Relaxed crystal structures

Nd(C4H10O4)Cl3·6H2O (P-1), relaxed in r2SCAN+D4:
{"group": "P-1", "cell": {"a": 7.41, "b": 10.087, "c": 10.267, "alpha": 85.49, "beta": 85.06, "gamma": 79.12}, "sites": [["Nd", "2i", 0.2351, 0.2425, 0.2551], ["H", "2i", 0.0244, 0.2583, 0.5337], ["H", "2i", 0.07, 0.4301, 0.628], ["H", "2i", 0.0877, 0.5365, 0.8463], ["H", "2i", 0.0729, 0.7999, 0.2546], ["H", "2i", 0.1305, 0.7777, 0.8593], ["H", "2i", 0.0937, 0.5194, 0.1207], ["H", "2i", 0.1209, 0.1406, 0.6834], ["H", "2i", 0.1043, 0.9787, 0.3772], ["H", "2i", 0.0964, 0.2314, 0.9832], ["H", "2i", 0.1299, 0, 0.0695], ["H", "2i", 0.185, 0.8116, 0.712], ["H", "2i", 0.2188, 0.0245, 0.9051], ["H", "2i", 0.2731, 0.5823, 0.4956], ["H", "2i", 0.2623, 0.9945, 0.4613], ["H", "2i", 0.3743, 0.4097, 0.5259], ["H", "2i", 0.3951, 0.502, 0.299], ["H", "2i", 0.3604, 0.2465, 0.7299], ["H", "2i", 0.4169, 0.1658, 0.6044], ["H", "2i", 0.4344, 0.8718, 0.0595], ["H", "2i", 0.4871, 1.0342, 0.7728], ["H", "2i", 0.4332, 0.3533, 0.0086], ["H", "2i", 0.4731, 0.5933, 0.8808], ["C", "2i", 0.08, 0.4451, 0.5212], ["C", "2i", 0.2334, 0.0435, 0.0066], ["C", "2i", 0.2667, 0.4786, 0.4755], ["C", "2i", 0.4226, 0.9816, 0.0482], ["O", "2i", 0.0102, 0.8438, 0.3327], ["O", "2i", 0.0459, 0.4355, 0.1434], ["O", "2i", 0.0676, 0.3217, 0.4645], ["O", "2i", 0.0796, 0.8085, 0.7752], ["O", "2i", 0.1703, 0.046, 0.4059], ["O", "2i", 0.2111, 0.1856, 0.0224], ["O", "2i", 0.2917, 0.4609, 0.3378], ["O", "2i", 0.3562, 0.1603, 0.6928], ["O", "2i", 0.4349, 0.0344, 0.1719], ["O", "2i", 0.4504, 0.342, 0.1022], ["Cl", "2i", 0.1605, 0.7125, 0.0763], ["Cl", "2i", 0.3682, 0.4342, 0.8039], ["Cl", "2i", 0.4425, 0.8311, 0.5883]]}

Ag10Si4O13 (P-1), relaxed in r2SCAN+D4:
{"group": "P-1", "cell": {"a": 7.988, "b": 9.117, "c": 11.259, "alpha": 112.15, "beta": 97.89, "gamma": 101.74}, "sites": [["Ag", "2i", 0.0078, 0.1901, 0.0734], ["Ag", "2i", 0.1219, 0.595, 0.1346], ["Ag", "2i", 0.1661, 0.7117, 0.4211], ["Ag", "2i", 0.1471, 0.3958, 0.4167], ["Ag", "2i", 0.2118, 0.1636, 0.5642], ["Ag", "2i", 0.3215, 0.3682, 0.9302], ["Ag", "2i", 0.3097, 0.074, 0.0634], ["Ag", "2i", 0.3824, 0.7678, 0.046], ["Ag", "2i", 0.4241, 0.8685, 0.3315], ["Ag", "2i", 0.4285, 0.2661, 0.4086], ["Si", "2i", 0.0691, 0.9641, 0.2507], ["Si", "2i", 0.2173, 0.5775, 0.7466], ["Si", "2i", 0.2662, 0.9118, 0.7336], ["Si", "2i", 0.4447, 0.5097, 0.2514], ["O", "2i", 0.0155, 0.7896, 0.1222], ["O", "2i", 0.114, -0.0004, 0.7087], ["O", "2i", 0.1187, 0.4079, 0.6191], ["O", "2i", 0.1572, 0.7291, 0.7213], ["O", "2i", 0.1701, 0.5802, 0.8819], ["O", "2i", 0.1737, 0.1198, 0.2248], ["O", "2i", 0.1847, 0.9552, 0.3772], ["O", "2i", 0.273, 0.4174, 0.1278], ["O", "2i", 0.3687, 0.8873, 0.618], ["O", "2i", 0.3882, 0.5546, 0.3908], ["O", "2i", 0.3943, 0.0127, 0.88], ["O", "2i", 0.4323, 0.6205, 0.7613], ["O", "2i", 0.4349, 0.3273, 0.7564]]}

Ag10Si4O13 (P-1), relaxed in r2SCAN:
{"group": "P-1", "cell": {"a": 7.997, "b": 9.21, "c": 11.367, "alpha": 112.5, "beta": 98.24, "gamma": 101.57}, "sites": [["Ag", "2i", 0.0114, 0.1966, 0.076], ["Ag", "2i", 0.123, 0.5983, 0.1341], ["Ag", "2i", 0.1678, 0.7191, 0.4202], ["Ag", "2i", 0.1536, 0.4057, 0.4204], ["Ag", "2i", 0.2134, 0.1653, 0.5627], ["Ag", "2i", 0.3207, 0.3694, 0.9296], ["Ag", "2i", 0.3051, 0.0694, 0.0608], ["Ag", "2i", 0.3837, 0.7673, 0.0431], ["Ag", "2i", 0.4267, 0.8693, 0.3282], ["Ag", "2i", 0.4296, 0.2672, 0.4076], ["Si", "2i", 0.0715, 0.966, 0.2499], ["Si", "2i", 0.216, 0.5768, 0.7451], ["Si", "2i", 0.2638, 0.9105, 0.7344], ["Si", "2i", 0.4463, 0.5119, 0.2511], ["O", "2i", 0.0157, 0.791, 0.1226], ["O", "2i", 0.1095, -0.005, 0.7083], ["O", "2i", 0.1156, 0.4091, 0.6166], ["O", "2i", 0.1573, 0.7286, 0.7216], ["O", "2i", 0.1693, 0.5795, 0.8793], ["O", "2i", 0.1768, 0.1186, 0.2232], ["O", "2i", 0.1889, 0.9587, 0.376], ["O", "2i", 0.2744, 0.4216, 0.1272], ["O", "2i", 0.3676, 0.8871, 0.6209], ["O", "2i", 0.3893, 0.558, 0.3892], ["O", "2i", 0.3915, 0.0141, 0.8809], ["O", "2i", 0.4312, 0.6175, 0.7605], ["O", "2i", 0.432, 0.3267, 0.7557]]}

ScPO4 (I41/amd), relaxed in r2SCAN+D4:
{"group": "I4_1/amd", "origin": 2, "cell": {"a": 6.567, "c": 5.785}, "sites": [["Sc", "4a", 0, 0.75, 0.125], ["P", "4b", 0, 0.25, 0.375], ["O", "16h", 0, 0.0693, 0.2065]]}

LaSb3O9 (Cmcm), relaxed in r2SCAN+D4:
{"group": "Cmcm", "cell": {"a": 6.539, "b": 8.869, "c": 11.788}, "sites": [["La", "4c", 0, 0.2556, 0.25], ["Sb", "4a", 0, 0, 0], ["Sb", "8f", 0, 0.3779, 0.5917], ["O", "4c", 0, 0.5602, 0.25], ["O", "8f", 0, 0.1632, 0.6159], ["O", "8f", 0, 0.396, 0.074], ["O", "16h", 0.1959, 0.1125, 0.0983]]}

NdMoBO6 (P21/c), relaxed in r2SCAN+D4:
{"group": "P2_1/c", "cell": {"a": 10.162, "b": 4.114, "c": 11.877, "beta": 116.4}, "sites": [["Nd", "4e", 0.1957, 0.2135, 0.0283], ["Mo", "4e", 0.354, 0.6935, 0.8175], ["B", "4e", 0.0023, 0.6634, 0.8091], ["O", "4e", 0.0019, 0.7295, 0.4143], ["O", "4e", 0.0324, 0.1639, 0.3012], ["O", "4e", 0.2631, 0.7224, 0.413], ["O", "4e", 0.2563, 0.7185, 0.1498], ["O", "4e", 0.3373, 0.2302, 0.3019], ["O", "4e", 0.4569, 0.2304, 0.108]]}

Al2(C8H22N2)(PO4)2F2 (P-1), relaxed in r2SCAN+D4:
{"group": "P-1", "cell": {"a": 4.984, "b": 9.138, "c": 10.553, "alpha": 65.01, "beta": 85.23, "gamma": 77.65}, "sites": [["N", "2i", 0.0495, 0.3639, 0.1913], ["H", "2i", 0.1023, 0.7022, 0.8004], ["H", "2i", -0.0282, 0.1461, 0.4587], ["H", "2i", 0.1373, 0.5939, 0.0588], ["H", "2i", 0.1753, 0.2197, 0.5383], ["H", "2i", 0.1959, 0.5202, 0.5457], ["H", "2i", 0.2171, 0.4147, 0.9284], ["H", "2i", 0.2289, 0.4513, 0.3096], ["H", "2i", 0.2423, 0.2984, 0.18], ["H", "2i", 0.238, 0.3908, 0.7251], ["H", "2i", 0.3254, 0.141, 0.4159], ["H", "2i", 0.3736, 0.5741, 0.6507], ["Al", "2i", 0.2926, 0.8849, 0.1764], ["C", "2i", 0.011, 0.4804, 0.9363], ["C", "2i", 0.065, 0.3832, 0.3254], ["C", "2i", 0.1402, 0.2116, 0.4413], ["C", "2i", 0.2018, 0.5186, 0.649], ["P", "2i", 0.2981, 0.8978, 0.8756], ["O", "2i", 0.0173, 0.0508, 0.1417], ["O", "2i", 0.3675, 0.8362, 0.0323], ["O", "2i", 0.4019, 0.762, 0.8283], ["O", "2i", 0.4225, 0.0521, 0.7918], ["F", "2i", 0.2313, 0.7172, 0.3122]]}

Al2(C8H22N2)(PO4)2F2 (P-1), relaxed in r2SCAN+D4:
{"group": "P-1", "cell": {"a": 5.003, "b": 7.465, "c": 11.7, "alpha": 89.98, "beta": 83.92, "gamma": 78.59}, "sites": [["Al", "2i", 0.212, 0.2256, 1.0232], ["P", "2i", 0.2501, 0.8469, 0.1289], ["O", "2i", 0.0195, 0.1671, 0.9196], ["O", "2i", 0.2868, 0.0476, 0.1189], ["O", "2i", 0.2409, 0.787, 0.252], ["O", "2i", 0.4903, 0.7274, 0.0519], ["F", "2i", 1.0495, 0.4082, 0.1039], ["N", "2i", 0.7805, 0.6215, 0.2762], ["C", "2i", 0.8333, 0.4696, 0.3574], ["C", "2i", 0.6196, 0.3512, 0.3612], ["C", "2i", 0.6903, 0.1892, 0.4395], ["C", "2i", 0.4628, 0.0807, 0.4609], ["H", "2i", 0.8374, 0.5291, 0.4421], ["H", "2i", 0.0361, 0.3895, 0.3291], ["H", "2i", 0.6041, 0.3029, 0.2743], ["H", "2i", 0.4196, 0.435, 0.3917], ["H", "2i", 0.7377, 0.2366, 0.5223], ["H", "2i", 0.8777, 0.0985, 0.4011], ["H", "2i", 0.4123, 1.0324, 0.3789], ["H", "2i", 0.2746, 0.1704, 0.4999], ["H", "2i", 0.9228, 0.7055, 0.2788], ["H", "2i", 0.5785, 0.6942, 0.2849], ["H", "2i", 0.8184, 0.5653, 0.1947]]}

Ga2(C8H22N2)(PO4)2F2 (P-1), no spin, relaxed in r2SCAN+D4:
{"group": "P-1", "cell": {"a": 4.8, "b": 7.982, "c": 11.255, "alpha": 91.04, "beta": 94.37, "gamma": 86.62}, "sites": [["Ga", "2i", 0.3031, 0.194, 1.0421], ["P", "2i", 0.2228, 0.8421, 0.123], ["O", "2i", 0.1, 0.1608, 0.9013], ["O", "2i", 0.2961, 0.0268, 0.1493], ["O", "2i", 0.3162, 0.7321, 0.2267], ["O", "2i", 0.3425, 0.785, 0.0027], ["F", "2i", 1.2056, 0.3851, 0.1144], ["N", "2i", 0.8236, 0.5492, 0.2414], ["C", "2i", 0.8495, 0.447, 0.3511], ["C", "2i", 0.6889, 0.2894, 0.3362], ["C", "2i", 0.6791, 0.1994, 0.4539], ["C", "2i", 0.515, 0.0417, 0.4408], ["H", "2i", 0.773, 0.5275, 0.4224], ["H", "2i", 0.072, 0.4163, 0.3724], ["H", "2i", 0.785, 0.2052, 0.271], ["H", "2i", 0.476, 0.3226, 0.2991], ["H", "2i", 0.5859, 0.2848, 0.5193], ["H", "2i", 0.8922, 0.1667, 0.4918], ["H", "2i", 0.6155, 0.9529, 0.3797], ["H", "2i", 0.3076, 0.073, 0.3966], ["H", "2i", 0.9813, 0.6327, 0.244], ["H", "2i", 0.6282, 0.6148, 0.23], ["H", "2i", 0.8599, 0.4742, 0.1689]]}

LaTa2SbO9 (Cmcm), relaxed in r2SCAN+D4:
{"group": "Cmcm", "cell": {"a": 6.601, "b": 9.009, "c": 11.686}, "sites": [["La", "4c", 0, 0.255, 0.25], ["Sb", "4a", 0, 0, 0], ["Ta", "8f", 0, 0.3754, 0.5918], ["O", "4c", 0, 0.5595, 0.25], ["O", "8f", 0, 0.167, 0.6109], ["O", "8f", 0, 0.3923, 0.0714], ["O", "16h", 0.1977, 0.1061, 0.0989]]}
